Relaxed structures: Zn0.4375Cd0.5625Se/Hg0.5625Cd0.4375S on InP(001)

Each layer is strained to the substrate's lattice, and an alloy is one quasirandom cell.

A superlattice of the two layers (Cd25Hg13S24Se24Zn10), relaxed in r2SCAN:
96
Lattice="8.3226 0 0 0 8.3226 0 0 0 35.4803" pbc="T T T"
Zn 0.024 0.022 0.677
Cd 4.129 0.014 0.68
Zn 0.023 4.14 0.696
Cd 4.126 4.144 0.738
Se 6.364 4.165 2.127
Se 6.351 8.321 2.075
Se 1.965 0.095 2.17
Se 1.946 4.055 2.224
Zn 2.005 2.05 3.65
Cd 6.293 2.06 3.696
Cd 2.021 6.257 3.68
Cd 6.311 6.265 3.699
Se 4.024 2.075 5.049
Se 0.122 1.959 5.219
Se 4.16 6.239 5.206
Se 0.009 6.358 5.37
Cd 4.104 0.049 6.746
Cd 0.037 4.112 6.723
Cd 4.095 4.104 6.738
Zn 0.037 0.043 6.757
Se 6.351 0.124 8.155
Se 1.952 0.003 8.292
Se 6.243 4.046 8.26
Se 2.05 4.162 8.397
Zn 2.015 2.055 9.673
Zn 6.317 2.056 9.66
Zn 2.007 6.27 9.68
Cd 6.317 6.276 9.664
Se 4.165 2.043 10.87
Se 4.046 6.264 11.003
Se 0.004 2.071 11.116
Se 0.119 6.249 11.246
Zn 0.035 0.041 12.545
Zn 0.035 4.12 12.527
Cd 4.105 4.105 12.49
Cd 4.108 0.044 12.556
Se 6.346 0.01 13.925
Se 6.334 4.151 13.893
Se 1.972 4.026 14.043
Se 1.961 0.124 14.072
Zn 2.044 2.08 15.546
Cd 6.268 2.09 15.531
Cd 2.05 6.229 15.496
Cd 6.278 6.233 15.492
Se 0.102 2.09 17.033
Se 4.051 2.093 16.958
Se 4.167 6.221 17.049
Se 8.32 6.245 17.125
Hg 4.15 0.021 18.637
Cd 4.144 4.127 18.643
Hg 0.009 0.039 18.71
Hg 0.004 4.139 18.712
S 6.204 4.14 20.134
S 2.1 0.004 20.178
S 6.222 0.017 20.151
S 2.111 4.175 20.16
Hg 2.095 2.096 21.645
Cd 6.241 2.083 21.621
Cd 2.088 6.246 21.626
Cd 6.237 6.235 21.584
S 4.189 2.098 23.108
S 8.307 2.098 23.09
S 4.175 6.222 23.066
S 8.313 6.221 23.052
Hg 4.174 8.309 24.543
Hg 8.32 8.31 24.538
Cd 4.173 4.172 24.565
Cd 8.322 4.171 24.559
S 2.087 4.162 26.001
S 6.247 4.186 26.019
S 2.087 8.321 26.019
S 6.246 8.314 26.039
Hg 2.099 2.085 27.5
Hg 6.233 2.093 27.494
Hg 2.103 6.237 27.501
Cd 6.235 6.244 27.5
S 8.316 6.246 28.94
S 0.003 2.083 28.962
S 4.169 2.09 29.011
S 4.184 6.227 28.992
Hg 8.314 4.173 30.429
Hg 8.319 8.317 30.429
Cd 4.174 4.166 30.478
Hg 4.179 8.313 30.482
S 2.073 4.187 31.904
S 6.255 4.179 31.943
S 2.062 8.304 31.927
S 6.275 8.304 31.967
Hg 2.017 2.094 33.366
Cd 6.311 2.09 33.373
Cd 2.024 6.236 33.398
Cd 6.315 6.232 33.444
S 4.176 2.096 34.736
S 4.148 6.225 34.773
S 8.318 2.087 34.948
S 0.033 6.234 34.987
